Relaxed structures from a DFT study of Nb in place of Ga at the 180° domain wall on (21-30) in wurtzite GaN

They can include metastable forms and reference structures, such as a clean host or a free molecule. Learned potentials proposed many of the starting structures, and made any amorphous part.

The defect with the wall at one place (Ga107N108Nb, charge +2), relaxed in r2SCAN+rVV10:
216
Lattice="10.3488 0 0 0 8.4054 0 -0.0001 2.9988 28.1843" pbc="T T T"
N 2.786 0.243 0.393
N 7.96 0.243 0.393
Ga 4.76 0.259 0.398
Ga 9.934 0.258 0.397
N 0.198 2.027 0.742
Ga 2.173 2.011 0.742
N 5.372 2.028 0.743
Ga 7.347 2.011 0.742
N 2.782 5.657 1.442
Ga 4.76 5.66 1.448
N 7.956 5.657 1.442
Ga 9.935 5.66 1.447
Ga 2.151 7.441 1.742
Ga 7.326 7.441 1.742
N 0.214 7.449 1.759
N 5.388 7.449 1.76
Ga 4.737 2.649 2.442
Ga 9.912 2.648 2.441
N 2.797 2.65 2.455
N 7.971 2.65 2.455
N 0.211 4.439 2.801
Ga 2.153 4.445 2.784
N 5.385 4.44 2.802
Ga 7.327 4.445 2.784
N 2.792 8.051 3.489
Ga 4.738 8.054 3.484
N 7.967 8.051 3.489
Ga 9.912 8.054 3.483
N 0.206 1.445 3.836
Ga 2.153 1.442 3.826
N 5.38 1.446 3.838
Ga 7.327 1.442 3.826
N 2.793 5.046 4.531
Ga 4.739 5.047 4.521
N 7.967 5.046 4.531
Ga 9.913 5.047 4.518
N 0.206 6.846 4.873
Ga 2.155 6.847 4.857
N 5.38 6.847 4.874
Ga 7.329 6.847 4.857
N 2.792 2.046 5.571
Ga 4.74 2.045 5.554
N 7.967 2.046 5.571
Ga 9.914 2.044 5.551
N 0.206 3.843 5.913
Ga 2.155 3.845 5.896
N 5.379 3.845 5.917
Ga 7.326 3.845 5.896
N 2.791 7.448 6.608
Ga 4.739 7.449 6.59
N 7.966 7.448 6.609
Ga 9.913 7.449 6.586
Ga 2.153 0.842 6.934
Ga 7.324 0.841 6.933
N 0.204 0.842 6.954
N 5.378 0.843 6.957
N 2.79 4.447 7.649
Ga 4.737 4.448 7.627
N 7.965 4.447 7.649
Ga 9.911 4.449 7.615
N 0.203 6.245 7.992
Ga 2.153 6.247 7.971
N 5.376 6.247 7.996
Ga 7.322 6.247 7.971
N 2.787 1.444 8.689
Ga 4.736 1.444 8.667
N 7.961 1.444 8.69
Ga 9.906 1.442 8.658
N 0.203 3.241 9.027
Ga 2.154 3.243 9.005
N 5.373 3.245 9.035
Ga 7.316 3.243 8.999
N 2.785 6.847 9.729
Ga 4.734 6.848 9.705
N 7.962 6.846 9.73
Ga 9.907 6.849 9.691
Ga 2.154 8.646 10.048
Ga 7.313 8.643 10.043
N 0.202 8.648 10.069
N 5.37 8.649 10.078
Ga 4.735 3.853 10.742
Ga 9.891 3.879 10.691
N 7.958 3.847 10.768
N 2.781 3.85 10.764
N 0.197 5.648 11.117
N 5.367 5.648 11.116
Ga 2.152 5.653 11.096
Ga 7.309 5.653 11.094
N 2.781 9.243 11.81
Ga 4.737 9.237 11.796
N 7.956 9.248 11.81
Ga 9.892 9.197 11.767
N 0.197 2.642 12.146
Ga 2.212 2.639 12.121
Ga 7.285 2.629 12.086
N 5.359 2.648 12.158
N 7.957 6.245 12.849
N 2.78 6.251 12.847
Ga 4.735 6.251 12.833
Ga 9.891 6.292 12.8
N 5.366 8.047 13.201
Ga 7.304 8.048 13.187
N 0.198 8.059 13.202
Ga 2.154 8.051 13.193
Ga 4.739 3.245 13.894
N 7.984 3.247 13.889
Nb 9.94 3.247 13.896
N 2.761 3.252 13.89
N 5.369 5.041 14.237
N 0.207 5.067 14.246
Ga 2.213 5.076 14.252
Ga 7.291 5.099 14.256
N 2.791 8.644 14.934
Ga 4.74 8.642 14.946
N 7.967 8.643 14.927
Ga 9.892 8.597 14.95
N 0.181 2.03 15.264
Ga 2.261 2.028 15.287
N 5.347 2.039 15.254
Ga 7.307 1.997 15.282
N 2.779 5.663 15.962
Ga 4.764 5.679 15.972
N 7.965 5.661 15.951
Ga 9.926 5.71 16.021
Ga 2.19 7.439 16.325
N 5.37 7.45 16.304
Ga 7.338 7.433 16.32
N 0.209 7.461 16.311
N 2.243 2.642 17.092
N 7.413 2.64 17.083
Ga 5.432 2.662 17.122
Ga 0.296 2.668 17.183
N 4.828 4.433 17.441
N 10.001 4.428 17.442
Ga 2.86 4.421 17.471
Ga 8.015 4.407 17.465
N 2.247 8.056 18.143
N 7.42 8.055 18.137
Ga 0.275 8.064 18.187
Ga 5.438 8.06 18.172
Ga 2.881 9.835 18.484
Ga 8.041 9.839 18.47
N 9.983 9.848 18.464
N 4.812 9.851 18.459
N 2.225 5.05 19.155
N 7.401 5.05 19.151
Ga 0.287 5.054 19.183
Ga 5.46 5.05 19.172
Ga 2.873 6.845 19.519
N 4.813 6.841 19.502
Ga 8.042 6.847 19.514
N 9.985 6.841 19.502
Ga 0.284 10.455 20.232
N 2.229 10.451 20.189
Ga 5.46 10.455 20.219
N 7.405 10.45 20.186
N 4.816 3.847 20.535
N 9.989 3.846 20.537
Ga 2.871 3.843 20.561
Ga 8.041 3.842 20.558
N 2.227 7.446 21.232
N 7.403 7.446 21.229
Ga 0.282 7.446 21.259
Ga 5.456 7.447 21.255
Ga 2.867 9.246 21.594
N 4.815 9.247 21.575
Ga 8.038 9.246 21.591
N 9.987 9.245 21.578
Ga 0.279 4.445 22.29
N 2.226 4.446 22.27
Ga 5.453 4.445 22.287
N 7.401 4.446 22.268
Ga 2.866 6.245 22.632
N 4.813 6.244 22.616
Ga 8.039 6.245 22.63
N 9.987 6.243 22.617
Ga 0.277 9.848 23.33
N 2.226 9.848 23.311
Ga 5.451 9.848 23.327
N 7.4 9.848 23.309
Ga 2.868 3.243 23.663
N 4.813 3.244 23.654
Ga 8.041 3.243 23.662
N 9.987 3.243 23.654
N 2.226 6.844 24.349
N 7.4 6.844 24.349
Ga 0.279 6.847 24.36
Ga 5.453 6.847 24.359
Ga 2.868 8.641 24.7
N 4.814 8.644 24.696
Ga 8.042 8.641 24.699
N 9.988 8.643 24.697
Ga 0.279 3.844 25.4
N 2.221 3.85 25.383
Ga 5.454 3.844 25.399
N 7.396 3.849 25.383
Ga 2.869 5.641 25.744
N 4.81 5.639 25.731
Ga 8.043 5.641 25.743
N 9.984 5.638 25.731
N 2.218 9.246 26.426
N 7.393 9.245 26.425
Ga 0.281 9.254 26.442
Ga 5.455 9.254 26.442
Ga 2.846 11.034 26.736
N 4.825 11.038 26.743
Ga 8.02 11.034 26.736
N 9.999 11.038 26.743
Ga 0.259 6.278 27.443
N 2.235 6.261 27.443
Ga 5.434 6.278 27.443
N 7.409 6.261 27.443
Ga 2.847 8.031 27.787
N 4.821 8.046 27.792
Ga 8.021 8.031 27.786
N 9.995 8.046 27.792

The defect with the wall at one place (Ga107N108Nb, charge +2), relaxed in r2SCAN+rVV10:
216
Lattice="10.3488 0 0 0 8.4054 0 -0.0001 2.9988 28.1843" pbc="T T T"
N 2.787 0.244 0.393
N 7.961 0.243 0.393
Ga 4.761 0.259 0.398
Ga 9.935 0.259 0.397
N 0.199 2.028 0.741
Ga 2.174 2.011 0.741
N 5.373 2.028 0.742
Ga 7.348 2.011 0.741
N 2.782 5.657 1.442
Ga 4.761 5.661 1.448
N 7.957 5.657 1.442
Ga 9.935 5.661 1.447
Ga 2.152 7.441 1.742
Ga 7.326 7.441 1.742
N 0.214 7.449 1.759
N 5.389 7.449 1.759
Ga 4.738 2.649 2.441
Ga 9.912 2.649 2.439
N 2.797 2.651 2.454
N 7.972 2.651 2.454
N 0.211 4.439 2.8
Ga 2.153 4.446 2.783
N 5.385 4.44 2.802
Ga 7.327 4.446 2.784
N 2.792 8.052 3.488
Ga 4.738 8.055 3.484
N 7.967 8.052 3.488
Ga 9.912 8.054 3.482
N 0.206 1.446 3.835
Ga 2.153 1.443 3.825
N 5.38 1.446 3.836
Ga 7.327 1.443 3.825
N 2.793 5.047 4.53
Ga 4.739 5.048 4.521
N 7.967 5.047 4.531
Ga 9.913 5.048 4.517
N 0.206 6.847 4.872
Ga 2.155 6.848 4.856
N 5.38 6.847 4.873
Ga 7.328 6.848 4.857
Ga 9.913 2.045 5.55
N 2.792 2.047 5.568
Ga 4.739 2.046 5.553
N 7.966 2.047 5.57
N 0.206 3.844 5.912
Ga 2.154 3.846 5.895
N 5.379 3.845 5.916
Ga 7.325 3.846 5.896
N 2.79 7.449 6.607
Ga 4.738 7.45 6.589
N 7.965 7.449 6.609
Ga 9.912 7.45 6.585
Ga 2.152 0.843 6.932
Ga 7.323 0.843 6.932
N 0.203 0.843 6.952
N 5.376 0.844 6.955
N 2.789 4.448 7.647
Ga 4.736 4.449 7.627
N 7.964 4.448 7.649
Ga 9.91 4.451 7.615
N 0.202 6.246 7.991
Ga 2.152 6.247 7.97
N 5.375 6.248 7.995
Ga 7.321 6.248 7.971
N 2.786 1.446 8.687
Ga 4.734 1.445 8.666
N 7.96 1.446 8.689
Ga 9.905 1.444 8.656
N 0.201 3.244 9.027
Ga 2.153 3.245 9.004
N 5.371 3.246 9.036
Ga 7.314 3.244 9.001
N 2.783 6.847 9.728
Ga 4.732 6.849 9.705
N 7.96 6.847 9.73
Ga 9.905 6.85 9.691
Ga 2.152 8.647 10.045
Ga 7.311 8.645 10.042
N 0.2 8.65 10.067
N 5.368 8.65 10.075
Ga 4.733 3.855 10.743
Ga 9.887 3.884 10.689
N 7.954 3.849 10.77
N 2.779 3.851 10.763
N 0.194 5.651 11.117
Ga 2.15 5.654 11.096
N 5.365 5.65 11.117
Ga 7.306 5.655 11.094
N 2.777 9.244 11.805
Ga 4.733 9.238 11.792
Ga 9.887 9.199 11.763
N 7.953 9.25 11.808
N 0.193 2.645 12.145
Ga 2.212 2.64 12.122
Ga 7.283 2.63 12.092
N 5.356 2.647 12.161
N 2.776 6.252 12.849
Ga 4.733 6.25 12.838
Ga 9.889 6.292 12.804
N 7.953 6.25 12.852
N 0.193 8.064 13.199
Ga 2.151 8.055 13.19
N 5.362 8.051 13.198
Ga 7.3 8.056 13.188
N 2.752 3.241 13.892
Ga 4.732 3.245 13.891
N 7.983 3.243 13.889
Nb 9.935 3.247 13.893
N 5.358 5.044 14.241
N 0.195 5.064 14.244
Ga 2.211 5.07 14.246
Ga 7.284 5.097 14.248
N 2.785 8.648 14.927
Ga 4.736 8.637 14.941
Ga 9.887 8.591 14.947
N 7.959 8.652 14.927
N 0.202 2.032 15.291
Ga 2.211 2.027 15.316
N 5.365 2.043 15.278
Ga 7.287 2.008 15.34
N 2.794 5.645 15.978
N 7.967 5.641 15.97
Ga 4.739 5.654 16.008
Ga 9.89 5.683 16.067
N 0.2 7.446 16.301
Ga 2.187 7.439 16.308
N 5.36 7.441 16.295
Ga 7.331 7.436 16.305
N 2.777 2.658 17.004
Ga 4.76 2.678 17.02
N 7.964 2.659 16.993
Ga 9.927 2.69 17.077
N 5.369 4.447 17.347
N 0.206 4.45 17.345
Ga 2.186 4.434 17.365
Ga 7.336 4.429 17.362
N 2.244 8.045 18.131
N 7.414 8.041 18.126
Ga 0.277 8.064 18.173
Ga 5.436 8.061 18.159
Ga 2.859 9.81 18.514
N 4.831 9.835 18.482
Ga 8.018 9.803 18.514
N 10 9.829 18.493
Ga 0.277 5.063 19.228
N 2.249 5.053 19.181
Ga 5.44 5.059 19.216
N 7.421 5.051 19.177
Ga 2.878 6.839 19.512
N 4.813 6.848 19.5
Ga 8.047 6.837 19.508
N 9.987 6.847 19.498
Ga 0.291 10.452 20.224
N 2.229 10.452 20.198
Ga 5.461 10.451 20.212
N 7.403 10.452 20.196
N 4.816 3.837 20.542
N 9.989 3.837 20.541
Ga 2.876 3.842 20.555
Ga 8.046 3.843 20.552
N 2.232 7.448 21.228
N 7.408 7.447 21.226
Ga 0.287 7.452 21.259
Ga 5.461 7.452 21.256
Ga 2.873 9.243 21.601
N 4.819 9.249 21.579
Ga 8.044 9.243 21.599
N 9.992 9.248 21.581
Ga 0.285 4.443 22.295
N 2.231 4.443 22.27
Ga 5.459 4.443 22.293
N 7.406 4.443 22.269
Ga 2.869 6.244 22.628
N 4.818 6.243 22.614
Ga 8.042 6.244 22.627
N 9.991 6.243 22.614
Ga 0.281 9.847 23.331
N 2.229 9.848 23.314
Ga 5.455 9.848 23.329
N 7.404 9.848 23.314
Ga 2.871 3.243 23.665
N 4.817 3.243 23.657
Ga 8.045 3.243 23.663
N 9.991 3.242 23.657
N 2.229 6.843 24.348
N 7.404 6.843 24.347
Ga 0.282 6.846 24.359
Ga 5.457 6.847 24.358
Ga 2.871 8.64 24.702
N 4.817 8.643 24.698
Ga 8.045 8.64 24.701
N 9.991 8.642 24.698
Ga 0.282 3.844 25.402
N 2.224 3.849 25.385
Ga 5.457 3.844 25.402
N 7.399 3.849 25.384
Ga 2.872 5.641 25.743
N 4.812 5.639 25.73
Ga 8.046 5.641 25.742
N 9.987 5.638 25.73
N 2.221 9.245 26.427
N 7.395 9.245 26.426
Ga 0.283 9.253 26.443
Ga 5.458 9.253 26.442
Ga 2.849 11.034 26.737
N 4.827 11.037 26.744
Ga 8.023 11.034 26.737
N 10.001 11.037 26.743
Ga 0.261 6.278 27.442
N 2.236 6.261 27.442
Ga 5.436 6.278 27.442
N 7.411 6.261 27.442
Ga 2.849 8.03 27.787
N 4.823 8.046 27.793
Ga 8.023 8.03 27.787
N 9.997 8.045 27.793
